Relaxed structures: amorphous Ti50Ta26Zr24 oxide

A learned potential made each cell by melting and quenching, and DFT then relaxed it at 0 K.

A cell of the glass, with its volume free (O66Ta8Ti16Zr7), relaxed in r2SCAN+rVV10:
97
Lattice="10.3781 0 0 0 10.3781 0 0 0 10.3781" pbc="T T T"
O 3 3.107 0.041
O 5.486 2.899 0.103
Ti 1.903 5.048 0.082
O 1.046 9.373 0.08
O 8.481 0.439 0.213
O 5.443 6.475 0.365
O 0.723 1.693 0.588
O 2.129 6.945 0.564
O 4.684 8.824 0.74
O 8.764 8.452 0.822
O 3.417 0.547 0.92
O 0.15 4.502 0.881
Ta 9.751 2.8 1.376
O 3.23 5.013 1.437
Zr 3.889 7.017 1.638
Ti 1.715 10.282 1.609
Ta 4.266 3.173 1.702
Ti 8.848 5.891 1.667
Ta 8.515 9.952 2.034
O 5.532 4.43 2.202
Ti 4.692 10.075 2.206
O 8.421 4.203 2.331
O 2.802 8.948 2.38
O 7.362 6.412 2.485
O 0.025 9.671 2.512
O 8.843 1.479 2.563
O 5.042 1.64 2.567
O 10.24 6.678 2.652
O 6.675 10.086 2.753
O 1.797 1.147 2.999
O 5.034 8.145 3.055
O 0.131 3.18 3.224
O 3.168 3.423 3.427
Ta 6.805 4.832 3.635
O 3.191 6.585 3.659
Ti 10.303 8.106 3.678
O 8.508 8.703 3.659
O 6.94 2.836 3.787
O 4.226 10.258 4.073
Ta 1.651 2.502 4.321
Ti 8.84 2.744 4.254
Ti 3.371 8.645 4.318
Ti 6.102 1.261 4.44
Zr 6.584 8.363 4.402
O 1.496 8.638 4.541
O 5.216 4.675 4.709
Ti 3.494 5.106 4.663
O 8.431 4.464 4.891
O 6.958 6.394 4.854
O 8.03 1.432 5.352
O 1.921 4.245 5.384
O 5.002 2.021 5.502
O 10.274 2.408 5.541
O 10.075 7.42 5.491
O 4.691 8.003 5.522
O 6.377 10.033 5.581
O 2.272 1.378 5.655
Zr 8.612 6.152 6.107
O 10.122 10.124 6.157
O 3.505 5.911 6.415
O 7.651 8.082 6.372
Ti 0.77 8.755 6.422
O 2.75 9.306 6.431
Zr 3.809 1.039 6.846
Ti 9.296 1.4 6.801
O 10.153 5.032 7.013
Ta 3.74 7.745 7.23
Zr 1.771 4.963 7.329
O 1.767 7.215 7.444
Ti 6.717 9.203 7.38
O 3.014 3.002 7.637
O 4.873 9.734 7.726
O 8.468 2.754 7.876
O 7.927 5.723 7.902
O 5.509 7.36 7.936
O 7.947 0.163 8.024
O 5.426 2.14 8.055
O 0.276 1.213 8.229
O 10.233 8.607 8.34
O 5.729 4.802 8.626
O 2.99 0.767 8.783
Ta 4.392 3.535 8.947
O 0.93 3.703 8.936
Zr 9.344 4.564 8.912
O 3.116 5.211 8.984
O 7.445 8.278 9.043
O 3.202 8.375 9.041
Ti 1.532 1.909 9.198
Zr 7.117 1.788 9.31
O 0.55 6.093 9.339
Ta 6.55 6.415 9.284
Ti 1.388 7.847 9.417
Ti 8.918 9.27 9.5
Ti 4.262 9.98 9.712
O 5.879 0.32 9.972
O 8.492 3.058 10.327
O 8.205 5.798 10.288

A cell of the glass, with its volume free (O71Ta10Ti16Zr7), relaxed in r2SCAN+rVV10:
104
Lattice="10.8067 0 0 0 10.8067 0 0 0 10.8067" pbc="T T T"
Ta 3.011 9.023 0.027
O 8.709 1.241 0.202
Ti 9.658 2.783 0.271
O 3.365 7.109 0.306
O 2.276 0.019 0.481
O 3.038 2.489 0.48
O 6.402 7.626 0.538
O 10.567 9.967 0.697
Ti 7.034 5.939 0.99
Ti 10.644 8.2 1.107
Ta 7.055 1.282 1.166
O 5.49 2.297 1.152
O 2.877 4.965 1.2
O 7.869 3.196 1.355
O 1.78 8.42 1.536
O 4.142 9.756 1.512
O 6.844 10.09 1.458
O 0.65 6.267 1.601
O 8.691 5.574 1.659
O 10.449 3.366 1.818
Zr 4.135 3.536 2.033
O 5.883 4.968 2.108
Ta 2.696 6.666 2.185
O 9.401 8.198 2.317
Ta 2.89 0.435 2.376
Ti 10.297 5.184 2.492
O 1.035 1.218 2.57
O 4.377 7.478 2.762
O 7.475 1.501 3.067
Ti 7.333 3.521 3.12
Zr 5.56 9.206 3.064
O 3.257 2.182 3.226
O 6.771 7.397 3.27
O 4.759 0.341 3.377
O 3.557 5.272 3.531
O 0.931 4.315 3.6
O 2.319 10.046 3.641
Ta 0.191 2.389 3.739
O 5.524 3.152 3.709
Ti 5.469 6.082 3.702
O 1.851 7.233 3.871
O 9.166 3.635 3.963
O 9.841 6.203 4.084
O 7.453 9.758 4.115
Zr 8.698 8.052 4.16
O 7.214 4.971 4.362
O 9.708 1.197 4.486
Ti 4.79 1.734 4.707
Ti 7.931 0.571 4.795
O 10.258 9.084 4.835
O 4.891 9.055 5.006
Zr 1.728 5.523 5.064
Zr 1.37 9 5.067
O 1.355 2.232 5.227
Ti 8.926 5.028 5.288
O 6.405 1.405 5.419
O 5.235 6.368 5.417
O 8.022 6.921 5.85
O 3.59 0.386 5.98
O 3.869 2.82 6.023
O 0.06 4.722 6.016
O 1.013 7.176 6.139
O 0.952 10.768 6.345
O 3.086 5.334 6.531
O 8.412 10.801 6.515
Ti 4.413 9.46 6.632
Ta 2.261 1.497 6.796
Ta 6.395 6.617 6.903
O 2.619 8.835 6.923
O 8.636 4.398 7.016
Ta 10.071 0.322 7.262
O 10.281 2.157 7.39
Ti 3.902 4.065 7.406
O 5.708 4.891 7.536
O 5.434 8.024 7.499
O 5.575 10.605 7.557
O 1.912 3.303 7.685
O 10.252 8.771 7.786
Ta 1.158 7.767 7.947
Zr 10.718 4.169 7.958
O 10.591 6.328 8.31
O 3.877 1.984 8.428
O 6.773 2.416 8.351
O 7.703 6.432 8.425
O 1.735 0.893 8.623
Ti 5.533 1.179 8.628
Zr 7.436 4.231 8.699
O 2.371 6.662 8.822
Ti 9.105 7.646 8.812
O 9.916 0.049 9.079
O 7.741 8.984 9.263
O 3.738 4.304 9.354
O 1.529 9.097 9.548
O 9.286 3.841 9.583
Ti 2.269 2.569 9.704
O 1.192 4.316 9.821
O 4.59 9.17 9.758
Ti 2.621 5.42 10.148
Ti 0.549 0.082 10.2
O 6.198 0.484 10.236
O 6.682 4.969 10.392
O 0.463 1.956 10.47
O 9.712 7.516 10.461
Ta 6.388 9.286 10.45
